Relaxed point defects in YSc5N6 (C2/m)

Each is one defect in a periodic cell, named by the atoms that it adds and removes. Nearby atoms may have rearranged, and its site needn't be the most stable one. Unless it was free, the lattice is the bulk crystal's, which may come from another functional.

One N vacancy (N35Sc30Y6, charge +3), loosely relaxed in r2SCAN:
71
Lattice="-8.4003 -4.8507 0.0001 -8.4003 4.8507 0.0001 3.7282 0 -10.5496" pbc="T T T"
Y -13.072 -0.003 -10.525
Y -1.878 0 -10.517
N -3.736 -3.214 -9.164
N -6.516 -1.652 -9.216
N -0.908 -1.671 -9.206
N -9.395 0.005 -9.187
N -3.81 -0.004 -9.215
N -6.527 1.641 -9.207
N -0.907 1.662 -9.212
N -3.736 3.223 -9.152
N 1.846 0.002 -9.135
Sc -5.698 -3.095 -8.024
Sc -11.07 -0.008 -8.014
Sc -5.698 3.082 -8.026
Sc -2.82 -1.668 -7.905
Sc -8.422 -1.638 -7.911
Sc -5.614 0.001 -7.915
Sc -0.007 -0.005 -7.916
Sc -8.418 1.635 -7.911
Sc -2.819 1.663 -7.902
N -7.479 -3.191 -6.619
N -4.703 -1.715 -6.609
N -10.324 -1.643 -6.619
N -7.412 -0.01 -6.631
N -1.816 0.004 -6.61
N -10.339 1.634 -6.617
N -4.697 1.711 -6.608
N -7.471 3.194 -6.626
Sc -6.532 -1.626 -5.283
Y -9.346 -0.003 -5.276
Y -3.742 -0.007 -5.291
Sc -6.538 1.622 -5.282
Sc -0.923 1.603 -5.291
Sc -9.317 3.241 -5.283
Y 1.791 -0.003 -5.224
Sc -3.659 -3.1 -5.128
Sc -3.657 3.099 -5.13
N -5.549 -3.21 -3.968
N -11.3 -0.002 -3.981
N -0.018 -0.003 -3.963
N -5.548 3.196 -3.959
N -8.376 -1.664 -3.923
N -2.761 -1.661 -3.939
N -5.647 0.007 -3.906
N -8.377 1.664 -3.931
N -2.774 1.653 -3.931
Sc -13.076 0 -2.66
Sc -7.468 -0.009 -2.664
Sc -7.471 -3.205 -2.616
Sc -10.229 -1.652 -2.622
Sc -4.69 -1.618 -2.622
Sc -1.852 0.004 -2.611
Sc -10.23 1.643 -2.612
Sc -4.691 1.614 -2.626
Sc -7.47 3.205 -2.624
N -9.364 -3.198 -1.361
N -14.879 -0.003 -1.351
N -3.67 -0.012 -1.353
N -9.363 3.191 -1.355
N -12.161 -1.671 -1.327
N -6.551 -1.673 -1.345
N -9.289 0 -1.345
N -12.163 1.672 -1.331
N -6.564 1.676 -1.325
Sc -5.602 -3.228 -0.029
Sc -8.378 -1.601 -0.003
Sc -2.832 -1.623 -0.034
Y -11.219 -0.008 -0.027
Sc -8.391 1.59 -0.021
Sc -2.839 1.614 -0.027
Sc -5.593 3.219 -0.038

One N vacancy (N35Sc30Y6, charge +1), loosely relaxed in r2SCAN:
71
Lattice="-8.4003 -4.8507 0.0001 -8.4003 4.8507 0.0001 3.7282 0 -10.5496" pbc="T T T"
Y -1.88 -0.001 -10.533
Y -4.675 4.847 -10.537
N -3.717 -3.194 -9.198
N -6.512 -1.661 -9.217
N -0.91 -1.667 -9.209
N -9.399 0.006 -9.189
N -3.799 -0.005 -9.209
N 1.809 0.004 -9.194
N -6.521 1.655 -9.203
N -0.908 1.66 -9.214
N -3.72 3.201 -9.179
Sc -5.655 -3.151 -7.963
Sc -11.148 -0.013 -7.959
Sc -5.648 3.138 -7.97
Sc -2.812 -1.658 -7.906
Sc -8.417 -1.639 -7.904
Sc -5.61 0 -7.912
Sc -0.003 -0.009 -7.915
Sc -8.417 1.633 -7.912
Sc -2.81 1.643 -7.908
N -7.489 -3.188 -6.618
N -10.304 -1.662 -6.621
N -4.701 -1.684 -6.61
N -7.415 -0.009 -6.629
N -1.814 0.004 -6.615
N -10.304 1.655 -6.62
N -4.695 1.674 -6.618
N -7.486 3.19 -6.62
Sc -6.536 -1.615 -5.278
Y -9.344 0.001 -5.278
Y -3.735 -0.003 -5.28
Y 1.843 0.008 -5.253
Sc -6.537 1.621 -5.278
Sc -0.926 1.605 -5.287
Sc -9.324 3.239 -5.276
Sc -3.699 -3.16 -5.194
Sc -3.697 3.163 -5.203
N -5.562 -3.196 -3.951
N -8.377 -1.662 -3.924
N -2.769 -1.672 -3.944
N -11.267 -0.008 -3.936
N -5.655 0.003 -3.921
N -0.041 -0.012 -3.947
N -8.375 1.66 -3.928
N -2.777 1.66 -3.931
N -5.567 3.186 -3.944
Sc -7.465 -0.006 -2.654
Sc -7.471 -3.215 -2.628
Sc -10.256 -1.639 -2.632
Sc -4.68 -1.627 -2.619
Sc -13.066 -0.001 -2.643
Sc -1.862 0.003 -2.616
Sc -10.253 1.636 -2.63
Sc -4.68 1.623 -2.633
Sc -7.469 3.215 -2.637
N -9.359 -3.198 -1.357
N -3.686 -0.008 -1.358
N -12.169 -1.665 -1.334
N -6.557 -1.67 -1.348
N -14.881 -0.002 -1.348
N -9.277 0.002 -1.341
N -12.164 1.665 -1.341
N -6.562 1.67 -1.334
N -9.362 3.184 -1.346
Sc -5.606 -3.234 -0.008
Sc -8.392 -1.608 0
Sc -2.813 -1.618 -0.009
Y -11.207 -0.006 -0.018
Sc -8.395 1.6 -0.019
Sc -2.813 1.61 -0.004
Sc -5.601 3.227 -0.022

One N vacancy (N35Sc30Y6, charge +2, atomic moments summing to 0.4 μB), loosely relaxed in r2SCAN:
71
Lattice="-8.4003 -4.8507 0.0001 -8.4003 4.8507 0.0001 3.7282 0 -10.5496" pbc="T T T"
Y -1.877 -0.001 -10.526
Y -4.669 4.846 -10.535
N -3.728 -3.202 -9.182
N -6.509 -1.661 -9.211
N -0.91 -1.67 -9.209
N -9.403 0.007 -9.181
N -3.805 -0.003 -9.216
N 1.832 0.005 -9.166
N -6.523 1.65 -9.197
N -0.91 1.661 -9.215
N -3.727 3.21 -9.165
Sc -5.676 -3.129 -7.987
Sc -11.119 -0.01 -7.981
Sc -5.674 3.117 -7.994
Sc -2.817 -1.66 -7.903
Sc -8.419 -1.641 -7.908
Sc -5.609 -0.001 -7.91
Sc -0.005 -0.007 -7.92
Sc -8.417 1.637 -7.911
Sc -2.817 1.65 -7.9
N -7.488 -3.191 -6.617
N -10.313 -1.65 -6.621
N -4.7 -1.694 -6.608
N -7.415 -0.011 -6.633
N -1.811 0.002 -6.613
N -10.323 1.644 -6.617
N -4.698 1.688 -6.615
N -7.478 3.193 -6.622
Sc -6.531 -1.617 -5.283
Y -9.34 0 -5.276
Y -3.737 -0.003 -5.288
Sc -6.538 1.618 -5.281
Sc -0.926 1.606 -5.288
Sc -9.322 3.239 -5.276
Sc -3.682 -3.141 -5.164
Y 1.832 0.002 -5.247
Sc -3.678 3.143 -5.169
N -5.556 -3.202 -3.956
N -11.281 -0.006 -3.959
N -0.026 -0.007 -3.961
N -5.557 3.187 -3.951
N -8.375 -1.664 -3.923
N -2.77 -1.671 -3.95
N -5.647 0.004 -3.911
N -8.375 1.661 -3.929
N -2.785 1.662 -3.936
Sc -13.071 0 -2.651
Sc -7.466 -0.007 -2.661
Sc -7.472 -3.21 -2.623
Sc -10.242 -1.646 -2.627
Sc -4.686 -1.625 -2.617
Sc -1.855 0.005 -2.622
Sc -10.242 1.641 -2.62
Sc -4.684 1.622 -2.627
Sc -7.47 3.21 -2.633
N -9.365 -3.199 -1.361
N -14.879 -0.004 -1.353
N -3.674 -0.01 -1.356
N -9.364 3.19 -1.354
N -12.162 -1.666 -1.328
N -6.555 -1.67 -1.347
N -9.285 0.001 -1.346
N -12.161 1.666 -1.333
N -6.567 1.672 -1.328
Sc -5.606 -3.232 -0.019
Sc -8.389 -1.605 -0.001
Sc -2.821 -1.62 -0.022
Y -11.212 -0.007 -0.016
Sc -8.397 1.597 -0.02
Sc -2.828 1.612 -0.015
Sc -5.599 3.223 -0.03

One Y vacancy (N36Sc30Y5, charge -3), loosely relaxed in r2SCAN:
71
Lattice="-8.4003 -4.8507 0.0001 -8.4003 4.8507 0.0001 3.7282 0 -10.5496" pbc="T T T"
Sc -7.396 -3.275 -10.54
Sc 1.018 -1.562 -10.536
Y -1.87 0.002 -10.542
N -3.674 -3.129 -9.151
N -6.498 -1.682 -9.232
N -0.907 -1.648 -9.192
N -9.407 0.008 -9.216
N -3.78 0.001 -9.197
N -6.506 1.68 -9.226
N -0.907 1.655 -9.198
N -3.668 3.127 -9.153
N 1.74 0.007 -9.145
Sc -5.557 -3.272 -8.005
Sc -11.27 -0.002 -8.023
Sc -5.563 3.26 -7.99
Sc -8.413 -1.658 -7.92
Sc -2.805 -1.641 -7.932
Sc -5.582 -0.001 -7.903
Sc 0 -0.007 -7.924
Sc -2.809 1.642 -7.922
Sc -8.409 1.653 -7.921
N -13.028 0 -6.665
N -7.507 -3.176 -6.59
N -10.273 -1.674 -6.611
N -4.705 -1.641 -6.618
N -7.417 -0.003 -6.649
N -1.801 0.002 -6.566
N -10.278 1.675 -6.606
N -4.703 1.65 -6.624
N -7.499 3.186 -6.598
Sc -12.123 -1.614 -5.27
Sc -6.529 -1.635 -5.284
Sc -0.937 -1.613 -5.272
Y -14.933 0.001 -5.277
Y -9.341 0.002 -5.296
Y -3.724 0 -5.258
Sc -12.128 1.617 -5.28
Sc -6.536 1.638 -5.269
Sc -0.942 1.618 -5.282
N -5.566 -3.183 -3.957
N -11.264 0.002 -3.988
N -5.559 3.179 -3.962
N -2.787 -1.673 -3.95
N -8.361 -1.646 -3.929
N -5.648 0.006 -3.904
N -0.037 0.003 -3.889
N -8.361 1.644 -3.936
N -2.794 1.678 -3.943
Sc -7.504 -3.256 -2.562
Sc -4.656 -1.65 -2.634
Sc -10.257 -1.638 -2.632
Sc -13.065 0.009 -2.631
Sc -7.483 0.005 -2.649
Sc -10.26 1.646 -2.622
Sc -4.651 1.66 -2.632
Sc -1.796 0.006 -2.53
Sc -7.507 3.275 -2.549
N -9.397 -3.125 -1.401
N -12.157 -1.651 -1.356
N -14.804 -0.005 -1.409
N -9.288 0.003 -1.358
N -12.158 1.652 -1.362
N -9.392 3.134 -1.403
N -6.558 -1.677 -1.327
N -3.659 -0.006 -1.336
N -6.567 1.686 -1.321
Sc -8.399 -1.7 -0.004
Sc -14.07 -1.572 -0.011
Y -11.196 0.002 -0.01
Sc -14.082 1.562 -0.017
Sc -8.396 1.705 0

One Sc vacancy (N36Sc29Y6, charge -3), loosely relaxed in r2SCAN:
71
Lattice="-8.4003 -4.8507 0.0001 -8.4003 4.8507 0.0001 3.7282 0 -10.5496" pbc="T T T"
Sc -7.467 -3.23 -10.544
Sc -10.272 -1.609 -10.532
Y -7.378 -0.055 -10.548
Y -1.975 -0.059 -10.548
N -0.916 -1.662 -9.211
N -9.365 -0.007 -9.214
N 1.808 0.021 -9.215
N -0.934 1.646 -9.212
N -6.499 1.652 -9.224
N -3.709 3.209 -9.226
N -3.628 -3.299 -9.088
N -6.646 -1.674 -9.094
N -3.734 0.127 -9.065
Sc -5.595 -3.178 -7.953
Sc -2.853 -1.658 -7.975
Sc -5.578 -0.046 -7.967
Sc -8.401 -1.646 -7.929
Sc -11.207 0.01 -7.915
Sc -0.018 -0.005 -7.923
Sc -8.401 1.628 -7.92
Sc -2.809 1.643 -7.927
Sc -5.591 3.221 -7.904
N -7.485 3.197 -6.654
N -7.509 -3.191 -6.59
N -10.288 -1.659 -6.562
N -4.699 -1.654 -6.641
N -13.03 -0.02 -6.626
N -7.422 0.016 -6.591
N -1.786 0.007 -6.597
N -10.268 1.663 -6.611
N -4.715 1.692 -6.596
Y -6.539 -4.84 -5.273
Sc -12.121 -1.618 -5.27
Sc -6.531 -1.613 -5.277
Sc -0.942 -1.607 -5.284
Y -9.342 0.007 -5.27
Y -3.732 0.006 -5.291
Sc -12.129 1.611 -5.259
Sc -6.536 1.6 -5.285
Sc -0.945 1.61 -5.286
N -5.561 -3.199 -3.969
N -2.776 -1.664 -3.998
N -5.651 0.014 -3.954
N -2.803 1.666 -3.952
N -8.363 -1.656 -3.916
N -11.283 0.014 -3.948
N -0.043 -0.024 -3.936
N -8.363 1.682 -3.942
N -5.58 3.203 -3.901
Sc -7.479 -3.161 -2.581
Sc -10.214 -1.652 -2.586
Sc -4.665 -1.64 -2.635
Sc -13.052 0.004 -2.634
Sc -7.501 -0.024 -2.601
Sc -1.869 0.009 -2.629
Sc -10.256 1.64 -2.637
Sc -4.67 1.634 -2.634
Sc -7.479 3.224 -2.649
N -9.44 -3.299 -1.467
N -6.413 -1.68 -1.461
N -9.346 0.124 -1.482
N -12.145 -1.666 -1.343
N -14.879 0.017 -1.333
N -3.71 -0.012 -1.348
N -12.139 1.649 -1.331
N -6.569 1.654 -1.336
N -9.359 3.214 -1.332
Y -8.398 -4.738 -0.002
Sc -5.606 -3.231 -0.012
Sc -2.791 -1.611 -0.022
Sc -8.401 1.606 -0.001

One interstitial N atom (N37Sc30Y6, charge +1, atomic moments summing to 1.4 μB), loosely relaxed in r2SCAN:
73
Lattice="-8.4003 -4.8507 0.0001 -8.4003 4.8507 0.0001 3.7282 0 -10.5496" pbc="T T T"
Y -4.686 -4.838 -10.536
Y -1.885 0 -10.53
N -3.705 -3.143 -9.255
N -6.557 -1.588 -9.268
N 1.753 0.026 -9.257
N -0.913 -1.659 -9.2
N -9.416 0.015 -9.194
N -3.802 0.012 -9.207
N -6.52 1.686 -9.201
N -0.925 1.675 -9.214
N -3.723 3.212 -9.167
Sc -5.753 -3.017 -8.05
Sc -11.152 0.017 -7.968
Sc -5.643 3.156 -7.951
Sc -8.456 -1.607 -7.908
Sc -2.822 -1.632 -7.919
Sc -5.611 0.045 -7.909
Sc -0.014 0.004 -7.924
Sc -8.415 1.643 -7.913
Sc -2.812 1.642 -7.897
N -13.284 0.346 -7.063
N -7.51 -3.166 -6.634
N -10.251 -1.711 -6.6
N -4.718 -1.636 -6.636
N -7.425 0.01 -6.625
N -1.811 -0.016 -6.614
N -10.327 1.646 -6.624
N -4.692 1.632 -6.607
N -7.473 3.193 -6.626
N -12.695 -0.371 -6.239
Sc -6.537 -1.613 -5.284
Y -9.347 -0.011 -5.27
Y -3.735 -0.038 -5.27
Sc -6.53 1.602 -5.265
Sc -0.898 1.587 -5.286
Sc -9.323 3.231 -5.275
Y -6.543 4.841 -5.26
Sc -3.702 -3.191 -5.209
Sc -3.638 3.041 -5.052
N -5.551 -3.207 -3.965
N -8.367 -1.673 -3.924
N -2.767 -1.702 -3.95
N -11.219 -0.032 -3.861
N -5.66 -0.009 -3.924
N -0.022 -0.022 -3.943
N -2.734 1.583 -3.872
N -8.368 1.656 -3.938
N -5.56 3.155 -3.905
Sc -7.466 -3.217 -2.633
Sc -10.232 -1.64 -2.598
Sc -4.678 -1.636 -2.622
Sc -13.064 -0.011 -2.623
Sc -7.467 -0.01 -2.648
Sc -1.854 -0.008 -2.626
Sc -10.251 1.631 -2.628
Sc -4.689 1.596 -2.598
Sc -7.464 3.207 -2.63
N -9.352 -3.193 -1.351
N -6.555 -1.66 -1.362
N -3.691 -0.01 -1.361
N -12.173 1.675 -1.353
N -12.176 -1.667 -1.331
N -14.883 -0.001 -1.35
N -9.273 0.009 -1.339
N -6.563 1.662 -1.327
N -9.355 3.185 -1.341
Sc -5.614 -3.216 -0.014
Sc -8.394 -1.586 -0.02
Sc -2.816 -1.598 -0.01
Y -11.221 0.026 -0.016
Sc -8.397 1.617 -0.016
Sc -2.831 1.624 -0.026
Sc -5.611 3.231 -0.012

One interstitial N atom (N37Sc30Y6, charge +3), loosely relaxed in r2SCAN:
73
Lattice="-8.4003 -4.8507 0.0001 -8.4003 4.8507 0.0001 3.7282 0 -10.5496" pbc="T T T"
Y -4.679 -4.846 -10.535
Y -1.883 0 -10.52
N -6.557 -1.585 -9.26
N -3.712 -3.166 -9.227
N -0.909 -1.664 -9.21
N -9.39 0.011 -9.203
N -3.809 0.013 -9.214
N 1.798 0.014 -9.203
N -6.52 1.663 -9.205
N -0.923 1.676 -9.208
N -3.721 3.21 -9.175
Sc -5.755 -3.017 -8.059
Sc -11.082 0.022 -8.017
Sc -5.683 3.125 -8
Sc -8.437 -1.607 -7.931
Sc -2.813 -1.633 -7.91
Sc -5.619 0.035 -7.923
Sc -0.023 0.002 -7.918
Sc -8.415 1.647 -7.91
Sc -2.815 1.64 -7.902
N -13.233 0.347 -7.042
N -7.504 -3.173 -6.627
N -10.273 -1.685 -6.612
N -4.707 -1.677 -6.625
N -7.417 0.008 -6.622
N -1.816 -0.017 -6.609
N -10.329 1.642 -6.622
N -4.697 1.671 -6.599
N -7.47 3.195 -6.627
N -12.71 -0.371 -6.276
Sc -6.54 -1.608 -5.274
Y -9.341 -0.002 -5.27
Y -3.74 -0.031 -5.274
Sc -6.544 1.606 -5.271
Sc -0.917 1.586 -5.262
Sc -9.319 3.231 -5.278
Y 1.803 -0.013 -5.221
Sc -3.678 -3.147 -5.147
Sc -3.637 3.031 -5.045
N -5.554 -3.21 -3.957
N -8.371 -1.679 -3.931
N -2.769 -1.682 -3.942
N -11.258 -0.02 -3.913
N -5.657 -0.007 -3.914
N -0.039 -0.015 -3.94
N -2.736 1.583 -3.881
N -8.374 1.66 -3.927
N -5.552 3.167 -3.921
Sc -7.467 -0.002 -2.651
Sc -7.471 -3.211 -2.618
Sc -10.224 -1.647 -2.596
Sc -4.687 -1.63 -2.628
Sc -13.077 -0.008 -2.634
Sc -1.856 -0.006 -2.612
Sc -10.241 1.639 -2.616
Sc -4.691 1.591 -2.593
Sc -7.476 3.208 -2.621
N -9.281 0.004 -1.356
N -9.36 3.184 -1.351
N -9.362 -3.189 -1.342
N -12.163 -1.673 -1.337
N -6.559 -1.666 -1.344
N -14.881 -0.001 -1.35
N -3.685 -0.01 -1.34
N -12.17 1.684 -1.34
N -6.56 1.665 -1.335
Sc -5.605 -3.22 -0.032
Sc -8.388 -1.582 -0.025
Sc -2.824 -1.61 -0.025
Y -11.22 0.023 -0.04
Sc -8.394 1.614 -0.012
Sc -2.845 1.627 -0.037
Sc -5.603 3.227 -0.032

One interstitial N atom (N37Sc30Y6, charge -1), loosely relaxed in r2SCAN:
73
Lattice="-8.4003 -4.8507 0.0001 -8.4003 4.8507 0.0001 3.7282 0 -10.5496" pbc="T T T"
Y -4.685 -4.839 -10.516
Sc -10.263 -1.596 -10.503
Sc -4.626 -1.592 -10.547
Sc 0.921 -1.607 -10.54
Y -7.467 0.041 -10.521
Sc -10.273 1.605 -10.539
Sc -4.659 1.62 -10.519
Sc -7.373 -3.062 -10.35
N -3.697 -3.18 -9.173
N -0.893 -1.646 -9.223
N -9.399 0.01 -9.188
N -3.751 0.024 -9.182
N -6.494 1.695 -9.195
N -3.704 3.195 -9.188
N -6.47 -1.571 -9.104
N 1.875 0.042 -9.067
N -0.917 1.715 -9.122
Sc -5.581 -3.211 -7.86
Sc -8.412 -1.611 -7.853
Sc -2.797 -1.625 -7.895
Sc -11.202 0.012 -7.886
Sc -5.591 0.013 -7.889
Sc 0.007 0.015 -7.873
Sc -8.405 1.648 -7.88
Sc -2.785 1.636 -7.9
Sc -5.61 3.228 -7.885
N -7.517 -3.191 -6.584
N -10.307 -1.659 -6.566
N -4.68 -1.661 -6.59
N -13.001 -0.018 -6.582
N -7.438 0.016 -6.614
N -1.82 -0.002 -6.593
N -10.285 1.647 -6.631
N -4.691 1.668 -6.57
N -7.507 3.176 -6.617
Sc -6.562 -1.625 -5.268
Sc -12.139 1.597 -5.266
Sc -3.743 3.229 -5.263
Sc -0.961 -1.621 -5.237
Y -9.345 0 -5.244
Y -3.749 -0.014 -5.232
Sc -6.534 1.592 -5.249
Sc -0.946 1.612 -5.24
Y -6.557 4.818 -5.247
N -5.624 -3.273 -3.981
N -2.758 -1.75 -4.002
N -5.741 -0.04 -3.999
N -8.403 -1.678 -3.915
N -11.255 -0.021 -3.897
N -0.085 -0.02 -3.901
N -2.786 1.64 -3.859
N -8.384 1.657 -3.898
N -5.585 3.154 -3.895
Sc -4.805 -1.807 -2.73
Sc -7.524 -3.236 -2.6
Sc -10.273 -1.626 -2.592
Sc -13.07 -0.04 -2.602
Sc -7.475 -0.002 -2.626
Sc -1.898 -0.002 -2.592
Sc -10.293 1.629 -2.631
Sc -4.655 1.646 -2.591
Sc -7.473 3.206 -2.606
N -3.946 -0.411 -1.749
N -9.283 -3.118 -1.286
N -6.594 -1.692 -1.339
N -12.159 -1.594 -1.303
N -14.906 -0.019 -1.323
N -9.267 0.018 -1.315
N -12.192 1.592 -1.346
N -6.539 1.653 -1.33
N -9.395 3.201 -1.315
N -3.372 0.42 -0.933
Y -5.542 0.012 -0.011

One interstitial N atom (N37Sc30Y6, charge +2, atomic moments summing to 0.7 μB), loosely relaxed in r2SCAN:
73
Lattice="-8.4003 -4.8507 0.0001 -8.4003 4.8507 0.0001 3.7282 0 -10.5496" pbc="T T T"
Y -4.686 -4.843 -10.537
Y -1.883 0.002 -10.525
N -6.561 -1.588 -9.265
N 1.759 0.024 -9.254
N -3.716 -3.167 -9.223
N -0.915 -1.661 -9.207
N -9.393 0.012 -9.203
N -3.803 0.01 -9.215
N -6.521 1.679 -9.208
N -0.925 1.678 -9.21
N -3.721 3.215 -9.17
Sc -5.746 -3.019 -8.053
Sc -11.096 0.024 -8.008
Sc -5.655 3.145 -7.969
Sc -8.437 -1.602 -7.928
Sc -2.816 -1.626 -7.912
Sc -5.611 0.041 -7.909
Sc -0.016 0.008 -7.925
Sc -8.407 1.649 -7.912
Sc -2.815 1.639 -7.904
N -13.266 0.341 -7.041
N -7.501 -3.172 -6.63
N -10.273 -1.691 -6.608
N -4.716 -1.642 -6.634
N -7.427 0.007 -6.625
N -1.813 -0.013 -6.608
N -10.326 1.648 -6.621
N -4.699 1.634 -6.609
N -7.467 3.193 -6.628
N -12.691 -0.364 -6.258
Sc -6.535 -1.609 -5.276
Y -9.343 -0.008 -5.266
Y -3.74 -0.036 -5.271
Sc -6.535 1.6 -5.27
Sc -0.916 1.583 -5.265
Sc -9.326 3.225 -5.28
Sc -3.695 -3.173 -5.187
Y 1.809 -0.014 -5.225
Sc -3.638 3.038 -5.049
N -5.553 -3.211 -3.966
N -8.369 -1.678 -3.928
N -2.765 -1.694 -3.944
N -11.229 -0.029 -3.868
N -5.661 -0.007 -3.916
N -0.041 -0.016 -3.938
N -2.729 1.582 -3.878
N -8.372 1.657 -3.931
N -5.549 3.168 -3.926
Sc -7.471 -3.214 -2.619
Sc -10.231 -1.636 -2.598
Sc -4.677 -1.635 -2.629
Sc -13.067 -0.01 -2.626
Sc -7.467 -0.005 -2.65
Sc -1.859 -0.008 -2.612
Sc -10.252 1.629 -2.63
Sc -4.686 1.59 -2.595
Sc -7.478 3.206 -2.621
N -3.694 -0.008 -1.359
N -9.355 -3.187 -1.344
N -12.171 -1.669 -1.336
N -6.557 -1.667 -1.346
N -14.885 -0.002 -1.347
N -9.273 0.003 -1.338
N -12.178 1.679 -1.346
N -6.559 1.667 -1.336
N -9.354 3.179 -1.347
Sc -5.602 -3.217 -0.029
Sc -8.394 -1.58 -0.027
Sc -2.813 -1.6 -0.009
Y -11.216 0.025 -0.031
Sc -8.4 1.615 -0.013
Sc -2.836 1.619 -0.03
Sc -5.603 3.227 -0.029

One interstitial Y atom (N36Sc30Y7, charge +3), loosely relaxed in r2SCAN:
73
Lattice="-8.4003 -4.8507 0.0001 -8.4003 4.8507 0.0001 3.7282 0 -10.5496" pbc="T T T"
N -1.063 1.715 -9.255
N -3.67 -3.198 -9.18
N -0.932 -1.7 -9.19
N -6.358 -1.566 -9.231
N 1.822 -0.169 -9.232
N -9.396 0.025 -9.165
N -3.767 0.019 -9.202
N -6.513 1.637 -9.203
N -3.728 3.201 -9.204
Y -7.47 -3.223 -8.634
Sc -2.777 -1.619 -7.89
Sc -11.215 0.002 -7.9
Sc -5.58 0.031 -7.922
Sc -8.398 1.595 -7.906
Sc -2.831 1.637 -7.926
Sc -5.58 3.18 -7.936
Sc -0.158 -0.407 -7.771
Sc -5.174 -3.171 -7.748
Sc -8.645 -1.308 -7.708
N -10.332 -1.615 -6.592
N -4.636 -1.633 -6.582
N -12.989 0.016 -6.605
N -7.454 0.029 -6.608
N -1.825 -0.036 -6.606
N -10.296 1.662 -6.592
N -4.701 1.661 -6.621
N -7.515 3.147 -6.582
N -7.525 -3.14 -6.521
Y -6.529 -4.842 -5.273
Sc -12.142 -1.609 -5.264
Y -3.735 0.021 -5.263
Sc -6.543 1.622 -5.274
Sc -6.538 -1.598 -5.227
Y -9.358 0.059 -5.185
Sc -12.096 1.624 -5.179
Sc -0.945 1.611 -5.246
Sc -9.348 3.191 -5.203
N -2.77 1.676 -3.961
N -5.59 3.193 -3.953
N -5.579 -3.183 -3.933
N -2.769 -1.672 -3.917
N -8.374 -1.649 -3.933
N -11.266 0.014 -3.908
N -5.667 0.01 -3.932
N -0.052 -0.004 -3.931
N -8.377 1.674 -3.91
Sc -10.237 -1.597 -2.723
Sc -1.839 -0.065 -2.727
Sc -4.748 1.641 -2.726
Sc -7.457 -3.214 -2.644
Sc -4.681 -1.648 -2.638
Sc -13.085 0.004 -2.634
Sc -7.464 0.011 -2.625
Sc -10.261 1.63 -2.582
Sc -7.471 3.216 -2.63
N -9.355 -3.188 -1.409
N -12.165 -1.65 -1.415
N -9.275 0 -1.352
N -3.698 -0.02 -1.432
N -6.563 1.669 -1.352
N -6.554 -1.661 -1.334
N -14.888 0.004 -1.344
N -12.16 1.652 -1.325
N -9.365 3.192 -1.347
Sc -2.821 1.593 -0.564
Sc -8.371 -1.585 -0.022
Y -11.195 -0.024 -0.005
Y -5.597 -0.002 -0.015
Y -0.007 -0.001 -0.014
Sc -14.004 1.607 -0.026
Sc -8.4 1.609 -0.009
Sc -11.181 3.184 -0.017
Sc -5.641 3.23 -0.018

One interstitial Sc atom (N36Sc31Y6, charge +3), loosely relaxed in r2SCAN:
73
Lattice="-8.4003 -4.8507 0.0001 -8.4003 4.8507 0.0001 3.7282 0 -10.5496" pbc="T T T"
Y -7.47 -0.032 -10.546
N -3.675 -3.195 -9.181
N -0.928 -1.695 -9.189
N -6.426 -1.648 -9.215
N 1.791 -0.077 -9.209
N -9.396 0.027 -9.169
N -3.779 0.014 -9.204
N -6.513 1.645 -9.206
N -0.965 1.705 -9.231
N -3.722 3.194 -9.206
Sc -7.471 -3.229 -8.622
Sc -2.782 -1.624 -7.893
Sc -11.212 0.002 -7.902
Sc -5.589 0.022 -7.915
Sc -8.399 1.607 -7.904
Sc -2.819 1.638 -7.919
Sc -5.59 3.19 -7.926
Sc -5.216 -3.185 -7.766
Sc -0.152 -0.364 -7.783
Sc -8.616 -1.335 -7.742
N -7.517 -3.162 -6.612
N -10.321 -1.619 -6.603
N -4.647 -1.635 -6.594
N -12.988 0.008 -6.612
N -7.451 0.024 -6.613
N -1.83 -0.035 -6.61
N -10.297 1.661 -6.592
N -4.701 1.658 -6.635
N -7.516 3.153 -6.587
Y -6.528 -4.839 -5.288
Sc -12.14 -1.608 -5.269
Y -3.735 0.019 -5.267
Sc -6.542 1.625 -5.273
Sc -0.947 1.614 -5.262
Sc -6.535 -1.599 -5.244
Y -9.354 0.05 -5.192
Sc -12.101 1.62 -5.191
Sc -9.351 3.196 -5.207
N -2.768 1.677 -3.969
N -5.587 3.193 -3.955
N -5.583 -3.181 -3.932
N -8.367 -1.661 -3.946
N -2.773 -1.673 -3.918
N -11.267 0.011 -3.911
N -5.67 0.004 -3.936
N -0.049 0.001 -3.935
N -8.376 1.672 -3.909
Sc -10.24 -1.602 -2.713
Sc -1.844 -0.053 -2.718
Sc -4.735 1.642 -2.713
Sc -7.461 -3.214 -2.644
Sc -4.678 -1.643 -2.632
Sc -13.084 0.002 -2.632
Sc -7.466 0.011 -2.62
Sc -10.262 1.631 -2.583
Sc -7.468 3.218 -2.628
N -9.358 -3.188 -1.405
N -12.162 -1.653 -1.411
N -3.693 -0.011 -1.421
N -6.557 -1.658 -1.327
N -14.888 0.001 -1.336
N -9.278 -0.006 -1.344
N -12.159 1.656 -1.319
N -6.556 1.668 -1.342
N -9.366 3.196 -1.339
Sc -2.814 1.6 -0.499
Sc -5.606 -3.241 -0.019
Sc -8.378 -1.596 -0.018
Y -5.586 0.001 -0.004
Y -0.014 0.007 -0.004
Sc -8.401 1.61 -0.003
Sc -11.187 3.2 -0.014
Sc -5.629 3.235 -0.012
